Relaxed structures from a DFT study of the Σ25 (534)[11-2] symmetric tilt grain boundary in bcc Ta

They can include metastable forms and reference structures, such as a clean host or a free molecule. Learned potentials proposed many of the starting structures, and made any amorphous part.

One form of the boundary (Ta58), relaxed in r2SCAN:
{"group": "P2_1", "cell": {"a": 5.48, "b": 27.324, "c": 7.203, "beta": 101.98}, "sites": [["Ta", "2a", 0.0065, 0.0656, 0.8803], ["Ta", "2a", 0.0137, 0.3757, 0.8435], ["Ta", "2a", 0.0614, 0.773, 0.1068], ["Ta", "2a", 0.0759, 0.668, 0.0764], ["Ta", "2a", 0.0883, 0.9633, 0.8459], ["Ta", "2a", 0.0943, 0.4784, 0.811], ["Ta", "2a", 0.1201, 0.1611, 0.5955], ["Ta", "2a", 0.1296, 0.2855, 0.5625], ["Ta", "2a", 0.1681, 0.863, 0.8107], ["Ta", "2a", 0.1736, 0.5785, 0.7749], ["Ta", "2a", 0.1912, 0.0494, 0.5489], ["Ta", "2a", 0.1968, 0.3926, 0.5121], ["Ta", "2a", 0.2247, 0.2213, 0.2664], ["Ta", "2a", 0.2491, 0.7672, 0.7682], ["Ta", "2a", 0.2567, 0.6736, 0.735], ["Ta", "2a", 0.2659, 0.9447, 0.5078], ["Ta", "2a", 0.2722, 0.497, 0.473], ["Ta", "2a", 0.2849, 0.1272, 0.2444], ["Ta", "2a", 0.2911, 0.3149, 0.2056], ["Ta", "2a", 0.3405, 0.8395, 0.4648], ["Ta", "2a", 0.3435, 0.6024, 0.4297], ["Ta", "2a", 0.3658, 0.029, 0.2072], ["Ta", "2a", 0.3719, 0.413, 0.1707], ["Ta", "2a", 0.3964, 0.7211, 0.4033], ["Ta", "2a", 0.4085, 0.2206, 0.9218], ["Ta", "2a", 0.4459, 0.9275, 0.1734], ["Ta", "2a", 0.4529, 0.5144, 0.1383], ["Ta", "2a", 0.4646, 0.1166, 0.9011], ["Ta", "2a", 0.4764, 0.3243, 0.8662]]}

One form of the boundary (Ta52), relaxed in r2SCAN:
{"group": "P2_1/m", "cell": {"a": 5.48, "b": 24.543, "c": 7.203, "beta": 101.98}, "sites": [["Ta", "2d", 0.5, 0, 0.5], ["Ta", "2e", 0.0089, 0.25, 0.7408], ["Ta", "2e", 0.1743, 0.75, 0.9115], ["Ta", "2e", 0.3716, 0.75, 0.5865], ["Ta", "4f", 0.0365, 0.0584, 0.4801], ["Ta", "4f", 0.0578, 0.6454, 0.2142], ["Ta", "4f", 0.1048, 0.18, 0.432], ["Ta", "4f", 0.139, 0.536, 0.1806], ["Ta", "4f", 0.2195, 0.0773, 0.1484], ["Ta", "4f", 0.2403, 0.6342, 0.8728], ["Ta", "4f", 0.3, 0.1913, 0.1022], ["Ta", "4f", 0.3213, 0.5206, 0.8346], ["Ta", "4f", 0.4008, 0.0914, 0.8027], ["Ta", "4f", 0.4279, 0.6173, 0.5418], ["Ta", "4f", 0.4852, 0.1979, 0.7618]]}

One form of the boundary (Ta52), relaxed in r2SCAN:
{"group": "P2_1", "cell": {"a": 5.48, "b": 24.524, "c": 7.203, "beta": 101.98}, "sites": [["Ta", "2a", 0.0041, 0.2151, 0.2535], ["Ta", "2a", 0.0105, 0.5195, 0.4863], ["Ta", "2a", 0.028, 0.3195, 0.2228], ["Ta", "2a", 0.0627, 0.9023, 0.4724], ["Ta", "2a", 0.0813, 0.6375, 0.4433], ["Ta", "2a", 0.0885, 0.1097, 0.2105], ["Ta", "2a", 0.1102, 0.4271, 0.1838], ["Ta", "2a", 0.127, 0.771, 0.4153], ["Ta", "2a", 0.1671, 0.9986, 0.1781], ["Ta", "2a", 0.1883, 0.2109, 0.9117], ["Ta", "2a", 0.1906, 0.5397, 0.1527], ["Ta", "2a", 0.2141, 0.3275, 0.8835], ["Ta", "2a", 0.2467, 0.8847, 0.1415], ["Ta", "2a", 0.2691, 0.0963, 0.8664], ["Ta", "2a", 0.2724, 0.6532, 0.1122], ["Ta", "2a", 0.2919, 0.4416, 0.8372], ["Ta", "2a", 0.3201, 0.7692, 0.0891], ["Ta", "2a", 0.3501, 0.9831, 0.8325], ["Ta", "2a", 0.3722, 0.5551, 0.8059], ["Ta", "2a", 0.3821, 0.2051, 0.584], ["Ta", "2a", 0.4049, 0.3422, 0.5525], ["Ta", "2a", 0.4297, 0.8732, 0.8002], ["Ta", "2a", 0.4533, 0.0781, 0.535], ["Ta", "2a", 0.4541, 0.6641, 0.7702], ["Ta", "2a", 0.4738, 0.461, 0.5052], ["Ta", "2a", 0.4938, 0.2688, 0.2544]]}

One form of the boundary (Ta108), relaxed in r2SCAN:
108
Lattice="13.4919 -4.7701 0 2.6984 4.7701 0 0 0 25.4165" pbc="T T T"
Ta 14.635 0.191 0.076
Ta 5.234 2.698 0.293
Ta 10.553 -2.088 0.744
Ta 1.139 0.399 0.853
Ta 9.281 0.385 1.139
Ta 7.972 2.883 1.324
Ta 13.28 -1.909 1.477
Ta 3.879 0.58 1.649
Ta 11.906 0.581 2.172
Ta 2.467 3.041 2.269
Ta 7.953 -1.696 2.553
Ta 6.626 0.782 2.694
Ta 11.945 -4.02 2.847
Ta 5.21 3.233 2.979
Ta 10.558 -1.507 3.732
Ta 1.107 0.875 3.716
Ta 9.293 1.03 3.999
Ta 5.251 -1.307 4.055
Ta 13.347 -1.359 4.18
Ta 3.836 1.104 4.285
Ta 2.508 3.471 5.294
Ta 11.937 1.028 5.353
Ta 6.66 1.159 5.44
Ta 12.046 -3.492 5.489
Ta 8.018 -1.243 5.451
Ta 5.277 3.595 5.58
Ta 5.474 -1.468 6.817
Ta 13.525 -1.205 6.803
Ta 1.323 1.029 6.828
Ta 4.135 1.074 6.836
Ta 9.494 0.874 6.937
Ta 10.739 -1.59 7.19
Ta 12.298 -3.978 8.094
Ta 5.639 3.189 8.099
Ta 6.941 0.635 8.194
Ta 8.215 -1.811 8.368
Ta 2.823 3.082 8.446
Ta 12.216 0.531 8.74
Ta 13.658 -1.912 9.427
Ta 4.3 0.553 9.383
Ta 8.328 2.765 9.595
Ta 9.613 0.281 9.794
Ta 1.52 0.402 9.909
Ta 10.915 -2.143 10.209
Ta 5.632 2.665 10.695
Ta 15.03 0.176 10.779
Ta 6.977 0.138 11.01
Ta 8.258 -2.372 11.223
Ta 2.886 2.484 11.363
Ta 12.292 -0.036 11.619
Ta 4.284 -0.009 12.057
Ta 13.684 -2.496 12.167
Ta 8.293 2.271 12.434
Ta 9.584 -0.238 12.64
Ta 1.555 -0.191 12.785
Ta 10.956 -2.698 13.001
Ta 5.637 2.088 13.452
Ta 15.051 -0.399 13.561
Ta 6.909 -0.385 13.847
Ta 8.218 -2.883 14.033
Ta 2.91 1.909 14.185
Ta 12.311 -0.58 14.357
Ta 4.285 -0.581 14.88
Ta 13.723 -3.041 14.977
Ta 8.237 1.696 15.261
Ta 9.565 -0.782 15.402
Ta 4.246 4.02 15.556
Ta 10.98 -3.233 15.688
Ta 15.083 -0.875 16.424
Ta 5.633 1.507 16.44
Ta 6.898 -1.03 16.707
Ta 10.94 1.307 16.763
Ta 2.843 1.359 16.888
Ta 12.354 -1.104 16.993
Ta 13.683 -3.471 18.002
Ta 9.53 -1.159 18.148
Ta 4.253 -1.028 18.062
Ta 8.172 1.243 18.16
Ta 4.144 3.492 18.197
Ta 10.913 -3.595 18.288
Ta 12.055 -1.074 19.544
Ta 14.867 -1.029 19.537
Ta 2.665 1.205 19.512
Ta 10.716 1.468 19.525
Ta 6.696 -0.874 19.645
Ta 5.451 1.59 19.898
Ta 10.552 -3.189 20.807
Ta 3.892 3.978 20.802
Ta 9.249 -0.635 20.903
Ta 7.975 1.811 21.076
Ta 13.367 -3.082 21.154
Ta 3.974 -0.531 21.448
Ta 11.89 -0.553 22.091
Ta 2.533 1.912 22.135
Ta 7.863 -2.765 22.303
Ta 6.577 -0.281 22.503
Ta 14.67 -0.402 22.617
Ta 5.275 2.143 22.917
Ta 10.559 -2.665 23.404
Ta 1.16 -0.176 23.487
Ta 9.213 -0.138 23.718
Ta 7.932 2.372 23.931
Ta 13.304 -2.484 24.071
Ta 3.899 0.036 24.327
Ta 11.907 0.009 24.765
Ta 2.506 2.496 24.875
Ta 7.898 -2.271 25.142
Ta 6.606 0.238 25.348

One form of the boundary (Ta112), relaxed in r2SCAN:
112
Lattice="13.4919 -4.7701 0 2.6984 4.7701 0 0 0 26.3833" pbc="T T T"
Ta 5.934 1.464 0.247
Ta 11.178 -3.315 0.47
Ta 4.536 3.935 0.641
Ta 9.833 -0.821 0.998
Ta 13.921 -3.13 1.203
Ta 8.602 1.662 1.367
Ta 4.605 -0.643 1.638
Ta 12.538 -0.649 1.833
Ta 3.186 1.82 1.984
Ta 8.492 -2.931 2.451
Ta 15.251 -0.483 2.618
Ta 7.278 -0.429 2.815
Ta 5.954 2.034 3.004
Ta 11.213 -2.758 3.194
Ta 1.822 -0.29 3.317
Ta 13.896 -2.65 4.041
Ta 9.856 -0.249 4.021
Ta 8.611 2.299 4.286
Ta 4.576 -0.049 4.369
Ta 12.639 -0.11 4.514
Ta 3.145 2.356 4.616
Ta 8.534 -2.494 5.624
Ta 15.295 -0.044 5.613
Ta 11.332 -2.226 5.834
Ta 7.357 0.019 5.757
Ta 5.994 2.412 5.757
Ta 1.883 0.063 5.904
Ta 14.109 -2.474 7.103
Ta 4.825 -0.222 7.126
Ta 12.813 0.087 7.134
Ta 3.446 2.304 7.162
Ta 8.844 2.121 7.263
Ta 10.052 -0.362 7.557
Ta 11.626 -2.722 8.436
Ta 2.29 -0.342 8.406
Ta 6.313 1.878 8.5
Ta 7.566 -0.561 8.721
Ta 15.641 -0.437 8.72
Ta 8.846 -2.996 9.105
Ta 3.684 1.78 9.682
Ta 12.971 -0.658 9.754
Ta 5.014 -0.774 9.903
Ta 14.355 -3.116 10.156
Ta 8.982 1.526 10.171
Ta 10.245 -0.911 10.6
Ta 5.017 3.892 10.977
Ta 11.648 -3.352 11.101
Ta 6.378 1.362 11.32
Ta 7.629 -1.128 11.641
Ta 2.23 3.724 11.606
Ta 11.611 1.194 12.026
Ta 3.67 1.219 12.308
Ta 13 -1.262 12.468
Ta 5.019 -1.283 12.749
Ta 0.9 1.041 13.005
Ta 8.958 1 13.108
Ta 10.256 -1.464 13.439
Ta 5.012 3.315 13.661
Ta 11.654 -3.935 13.832
Ta 6.357 0.822 14.19
Ta 2.269 3.13 14.394
Ta 7.589 -1.662 14.559
Ta 11.585 0.643 14.83
Ta 3.652 0.649 15.025
Ta 13.004 -1.82 15.175
Ta 7.698 2.931 15.642
Ta 0.939 0.483 15.809
Ta 8.913 0.429 16.007
Ta 10.236 -2.034 16.196
Ta 4.978 2.758 16.385
Ta 14.368 0.29 16.508
Ta 6.334 0.249 17.213
Ta 2.295 2.65 17.233
Ta 7.579 -2.299 17.478
Ta 11.614 0.049 17.56
Ta 3.552 0.11 17.706
Ta 13.045 -2.356 17.808
Ta 0.895 0.044 18.804
Ta 7.656 2.494 18.815
Ta 10.196 -2.412 18.949
Ta 8.833 -0.019 18.949
Ta 4.859 2.226 19.025
Ta 14.307 -0.063 19.096
Ta 3.377 -0.087 20.325
Ta 11.365 0.222 20.317
Ta 2.081 2.474 20.295
Ta 12.744 -2.304 20.353
Ta 7.347 -2.121 20.454
Ta 6.139 0.362 20.749
Ta 13.9 0.342 21.598
Ta 4.565 2.722 21.628
Ta 9.877 -1.878 21.691
Ta 0.55 0.437 21.911
Ta 8.625 0.561 21.913
Ta 7.344 2.996 22.297
Ta 12.506 -1.78 22.874
Ta 3.219 0.658 22.946
Ta 11.176 0.774 23.094
Ta 1.836 3.116 23.348
Ta 7.208 -1.526 23.362
Ta 5.945 0.911 23.792
Ta 11.173 -3.892 24.168
Ta 4.542 3.352 24.292
Ta 9.812 -1.362 24.511
Ta 13.961 -3.724 24.798
Ta 8.561 1.128 24.833
Ta 4.579 -1.194 25.218
Ta 12.52 -1.219 25.5
Ta 3.19 1.262 25.66
Ta 11.172 1.283 25.94
Ta 15.29 -1.041 26.196
Ta 7.232 -1 26.299

The cleaved cell (Ta52), relaxed in r2SCAN:
52
Lattice="5.3967 -4.7701 0 2.6984 4.7701 0 0 0 37.543" pbc="T T F"
Ta 5.415 -1.494 7.125
Ta 1.611 0.868 7.495
Ta 2.739 -1.732 7.839
Ta 6.932 0.744 8.208
Ta 2.738 3.031 8.713
Ta 4.145 0.478 9.001
Ta 5.494 -2.007 9.674
Ta 1.47 0.289 10.104
Ta 2.791 -2.188 10.554
Ta 6.83 0.109 11.018
Ta 2.811 2.369 11.471
Ta 4.158 -0.087 11.944
Ta 5.471 -2.555 12.425
Ta 1.453 -0.303 12.835
Ta 5.523 2.001 13.356
Ta 6.815 -0.454 13.825
Ta 2.801 1.815 14.184
Ta 4.207 -0.661 14.824
Ta 5.475 -3.155 15.226
Ta 1.456 -0.876 15.528
Ta 5.595 1.427 16.424
Ta 6.842 -1.079 16.623
Ta 2.804 1.206 16.791
Ta 4.207 -1.048 18.041
Ta 5.432 -3.529 18.058
Ta 4.102 3.496 18.1
Ta 2.616 1.399 19.351
Ta 6.688 -0.864 19.488
Ta 5.418 1.622 19.835
Ta 1.213 -0.671 20.654
Ta 5.286 -2.944 20.896
Ta 3.988 -0.49 21.303
Ta 2.586 1.983 21.953
Ta 6.604 -0.272 22.29
Ta 5.314 2.181 22.758
Ta 1.233 -0.113 23.32
Ta 5.259 -2.368 23.719
Ta 3.943 0.08 24.203
Ta 2.58 2.55 24.693
Ta 6.621 0.281 25.132
Ta 2.592 -2.014 25.611
Ta 1.247 0.456 26.058
Ta 5.274 -1.817 26.532
Ta 3.927 0.662 26.996
Ta 2.608 3.138 27.438
Ta 6.633 0.842 27.87
Ta 2.585 -1.444 28.547
Ta 1.179 1.11 28.839
Ta 5.37 -1.18 29.345
Ta 3.877 1.111 29.706
Ta 2.748 3.704 30.046
Ta 6.554 1.336 30.418

The cleaved cell (Ta52, net moment 0.5 μB), relaxed in r2SCAN:
52
Lattice="5.3967 -4.7701 0 2.6984 4.7701 0 0 0 37.543" pbc="T T F"
Ta 5.304 -0.912 7.119
Ta 1.498 1.464 7.497
Ta 2.631 -1.134 7.837
Ta 4.125 -3.429 8.199
Ta 2.633 3.636 8.707
Ta 4.036 1.08 8.997
Ta 5.389 -1.405 9.668
Ta 1.365 0.892 10.106
Ta 2.682 -1.585 10.542
Ta 6.728 0.704 11.009
Ta 2.702 2.98 11.488
Ta 4.042 0.507 11.924
Ta 5.384 -1.974 12.41
Ta 1.342 0.3 12.867
Ta 2.701 -2.177 13.324
Ta 6.734 0.131 13.816
Ta 2.7 2.396 14.251
Ta 4.068 -0.084 14.763
Ta 5.383 -2.543 15.237
Ta 1.362 -0.285 15.637
Ta 5.441 2.022 16.191
Ta 6.731 -0.441 16.633
Ta 2.707 1.826 16.976
Ta 4.12 -0.638 17.625
Ta 5.391 -3.121 18.036
Ta 1.353 -0.846 18.306
Ta 5.528 1.453 19.208
Ta 6.775 -1.049 19.435
Ta 2.721 1.221 19.576
Ta 5.419 -3.575 20.878
Ta 4.193 -1.088 20.887
Ta 4.099 3.434 20.879
Ta 2.682 1.311 22.13
Ta 6.74 -0.953 22.31
Ta 5.484 1.556 22.641
Ta 1.305 -0.732 23.441
Ta 5.351 -3.002 23.713
Ta 4.067 -0.545 24.161
Ta 2.666 1.922 24.758
Ta 6.685 -0.331 25.12
Ta 5.393 2.134 25.592
Ta 1.331 -0.182 26.107
Ta 5.344 -2.431 26.526
Ta 4.017 0.03 26.985
Ta 2.689 2.505 27.463
Ta 6.715 0.219 27.877
Ta 2.673 -2.073 28.544
Ta 1.262 0.474 28.842
Ta 5.455 -1.804 29.338
Ta 3.958 0.492 29.715
Ta 2.829 3.091 30.061
Ta 6.629 0.734 30.424
